Relaxed structures: R-3 ZnPdF6(01-12) on P63/mmc MoS2(0001)

2 cells of ZnPdF6(01-12) on 6 of MoS2(0001), with [01-1-1] along [1-100]; the film is strained by +2.9% and −2.1% in the plane and +0.2% along its normal. The learned potential PET-MAD placed the film on the substrate, for up to three pairs of terminations. DFT then relaxed up to 6 Å on each side of the interface, with the rest of the substrate held and the rest of the film rigid, and the same atoms of each slab alone.

The interface (72 F, 24 Mo, 12 Pd, 48 S and 12 Zn atoms), relaxed in r2SCAN+rVV10:
168
Lattice="0 5.4989 0 -9.5243 0 0 0 0 60.48" pbc="T T F"
S -7.938 0.918 7.533
S -4.763 0.918 7.533
S -1.589 0.918 7.533
S -6.351 3.667 7.533
S -3.176 3.667 7.533
S -0.001 3.667 7.533
Mo -6.352 1.833 9.089
Mo -3.177 1.833 9.089
Mo -0.002 1.833 9.089
Mo -7.939 4.583 9.089
Mo -4.764 4.583 9.089
Mo -1.59 4.583 9.089
S -7.939 0.918 10.644
S -4.764 0.918 10.644
S -1.589 0.918 10.644
S -6.352 3.668 10.644
S -3.177 3.668 10.644
S -0.002 3.668 10.644
S -6.349 1.833 13.694
S -3.175 1.833 13.694
S 0 1.833 13.694
S -7.937 4.582 13.694
S -4.762 4.582 13.694
S -1.587 4.582 13.694
Mo -7.937 0.916 15.25
Mo -4.762 0.916 15.25
Mo -1.587 0.916 15.25
Mo -6.349 3.666 15.25
Mo -3.175 3.666 15.25
Mo 0 3.666 15.25
S -6.349 1.833 16.805
S -3.175 1.833 16.805
S 0 1.833 16.805
S -7.937 4.582 16.805
S -4.762 4.582 16.805
S -1.587 4.582 16.805
S -7.937 0.916 19.895
S -4.762 0.916 19.895
S -1.587 0.916 19.895
S -6.349 3.666 19.895
S -3.175 3.666 19.895
S 0 3.666 19.895
Mo -6.349 1.833 21.451
Mo -3.175 1.833 21.451
Mo 0 1.833 21.451
Mo -7.937 4.582 21.451
Mo -4.762 4.582 21.451
Mo -1.587 4.582 21.451
S -7.937 0.916 23.007
S -4.762 0.916 23.007
S -1.587 0.916 23.007
S -6.349 3.666 23.007
S -3.175 3.666 23.007
S 0 3.666 23.007
S -9.512 1.837 26.032
S -6.332 1.834 26.03
S -3.161 1.842 26.039
S -7.922 4.572 26.034
S -4.747 4.581 26.042
S -1.574 4.585 26.041
Mo -7.922 0.909 27.57
Mo -4.747 0.919 27.583
Mo -1.573 0.923 27.584
Mo -9.509 3.667 27.59
Mo -6.336 3.662 27.591
Mo -3.159 3.671 27.595
S -9.496 1.824 29.129
S -6.346 1.817 29.125
S -3.161 1.837 29.15
S -7.922 4.583 29.147
S -4.747 4.589 29.144
S -1.572 4.599 29.139
F -0.971 3.018 31.403
F -5.674 3.187 31.449
F -7.295 1.232 32.502
F -2.539 1.187 32.544
F -3.189 3.941 32.556
F -7.941 3.964 32.574
Pd -1.675 2.85 33.129
Pd -6.423 2.875 33.138
Zn -8.709 0.104 33.33
Zn -3.961 0.077 33.337
F -4.902 1.776 33.634
F -0.824 4.532 33.63
F -0.146 1.773 33.65
F -5.59 4.539 33.717
F -7.158 2.57 34.928
F -2.389 2.622 34.939
F -7.93 5.345 35.094
F -3.162 5.359 35.098
F -5.502 0.637 36.222
F -0.74 0.637 36.22
F -4.773 3.461 36.249
F -0.01 3.462 36.245
Zn -6.381 2.375 36.765
Zn -1.618 2.376 36.766
Pd -8.745 5.121 36.815
Pd -3.982 5.122 36.816
F -7.973 1.296 37.345
F -3.211 1.296 37.345
F -7.212 4.12 37.368
F -2.45 4.12 37.368
F -5.62 2.134 38.635
F -0.858 2.134 38.635
F -9.501 4.878 38.554
F -4.739 4.878 38.554
F -7.151 0.224 39.84
F -2.389 0.224 39.84
F -7.906 2.904 39.819
F -3.143 2.904 39.819
Pd -6.372 1.897 40.39
Pd -1.61 1.897 40.39
Zn -8.752 4.647 40.392
Zn -3.99 4.647 40.392
F -5.592 3.572 40.937
F -0.83 3.572 40.937
F -4.831 0.897 40.959
F -0.069 0.897 40.959
F -7.12 1.655 42.146
F -2.358 1.655 42.146
F -8.001 4.41 42.227
F -3.239 4.41 42.227
F -4.77 2.5 43.431
F -0.008 2.5 43.431
F -5.524 5.179 43.41
F -0.762 5.179 43.41
Zn -6.371 1.425 43.984
Zn -1.609 1.425 43.984
Pd -8.753 4.173 43.982
Pd -3.991 4.173 43.982
F -7.973 0.349 44.528
F -3.211 0.349 44.528
F -7.212 3.172 44.55
F -2.45 3.172 44.55
F -9.501 3.931 45.737
F -4.739 3.931 45.737
F -5.62 1.187 45.818
F -0.858 1.187 45.818
F -7.906 1.956 47.001
F -3.143 1.956 47.001
F -7.151 4.776 47.022
F -2.389 4.776 47.022
Pd -6.377 0.948 47.561
Pd -1.615 0.948 47.561
Zn -8.737 3.696 47.609
Zn -3.975 3.696 47.609
F -5.587 2.613 48.129
F -0.824 2.613 48.129
F -4.856 5.428 48.162
F -0.094 5.428 48.162
F -7.193 0.718 49.286
F -2.431 0.718 49.286
F -7.994 3.473 49.45
F -3.232 3.473 49.45
F -4.807 1.575 50.728
F -0.045 1.575 50.728
F -5.488 4.324 50.734
F -0.726 4.324 50.734
Zn -6.443 0.518 51.077
Zn -1.681 0.518 51.077
Pd -8.742 3.244 51.263
Pd -3.98 3.244 51.263
F -7.232 2.166 51.809
F -2.47 2.166 51.809
F -7.89 4.898 51.821
F -3.128 4.898 51.821
F -9.461 3.05 52.966
F -4.699 3.05 52.966

The strained slab of R-3 ZnPdF6(01-12) alone (72 F, 12 Pd and 12 Zn atoms), relaxed in r2SCAN+rVV10:
96
Lattice="0 5.4989 0 -9.5243 0 0 0 0 35.84" pbc="T T F"
F -5.664 3.032 7.144
F -0.901 3.032 7.143
F -7.22 1.177 8.293
F -2.457 1.176 8.292
F -7.886 3.892 8.321
F -3.123 3.893 8.321
Pd -6.369 2.824 8.852
Pd -1.606 2.823 8.852
Zn -8.665 0.054 9.041
Zn -3.902 0.054 9.041
F -4.851 1.751 9.366
F -0.087 1.752 9.367
F -5.536 4.489 9.379
F -0.773 4.488 9.379
F -7.095 2.586 10.666
F -2.332 2.586 10.666
F -7.907 5.345 10.826
F -3.145 5.345 10.826
F -5.478 0.625 11.958
F -0.715 0.625 11.958
F -9.504 3.454 11.984
F -4.742 3.454 11.984
Zn -6.353 2.368 12.499
Zn -1.591 2.368 12.499
Pd -8.716 5.114 12.549
Pd -3.954 5.114 12.549
F -7.945 1.289 13.08
F -3.183 1.289 13.08
F -7.184 4.113 13.102
F -2.422 4.113 13.102
F -9.473 4.871 14.289
F -4.711 4.871 14.289
F -5.592 2.127 14.37
F -0.83 2.127 14.37
F -7.123 0.217 15.574
F -2.361 0.217 15.574
F -7.878 2.897 15.553
F -3.115 2.897 15.553
Pd -6.344 1.89 16.125
Pd -1.581 1.89 16.125
Zn -8.724 4.64 16.127
Zn -3.962 4.64 16.127
F -4.803 0.889 16.694
F -0.041 0.889 16.694
F -5.564 3.565 16.672
F -0.802 3.565 16.672
F -7.092 1.648 17.881
F -2.33 1.648 17.881
F -7.973 4.403 17.962
F -3.211 4.403 17.962
F -5.496 5.172 19.145
F -0.734 5.172 19.145
F -9.504 2.493 19.166
F -4.742 2.493 19.166
Zn -6.343 1.417 19.719
Zn -1.581 1.417 19.719
Pd -8.725 4.166 19.717
Pd -3.962 4.166 19.717
F -7.945 0.342 20.263
F -3.183 0.342 20.263
F -7.184 3.165 20.285
F -2.422 3.165 20.285
F -9.473 3.924 21.472
F -4.711 3.924 21.472
F -5.592 1.18 21.553
F -0.83 1.18 21.553
F -7.878 1.949 22.736
F -3.115 1.949 22.736
F -7.123 4.769 22.757
F -2.361 4.769 22.757
Pd -6.349 0.941 23.296
Pd -1.586 0.941 23.296
Zn -8.709 3.689 23.344
Zn -3.947 3.689 23.344
F -5.558 2.606 23.864
F -0.796 2.606 23.864
F -4.828 5.421 23.897
F -0.066 5.421 23.897
F -7.165 0.711 25.021
F -2.403 0.711 25.021
F -7.966 3.466 25.185
F -3.204 3.466 25.185
F -4.779 1.568 26.463
F -0.017 1.568 26.463
F -5.46 4.317 26.469
F -0.698 4.317 26.469
Zn -6.415 0.511 26.812
Zn -1.653 0.511 26.812
Pd -8.714 3.237 26.998
Pd -3.952 3.237 26.998
F -7.204 2.159 27.544
F -2.442 2.159 27.544
F -7.862 4.891 27.556
F -3.1 4.891 27.556
F -9.433 3.043 28.701
F -4.671 3.043 28.701
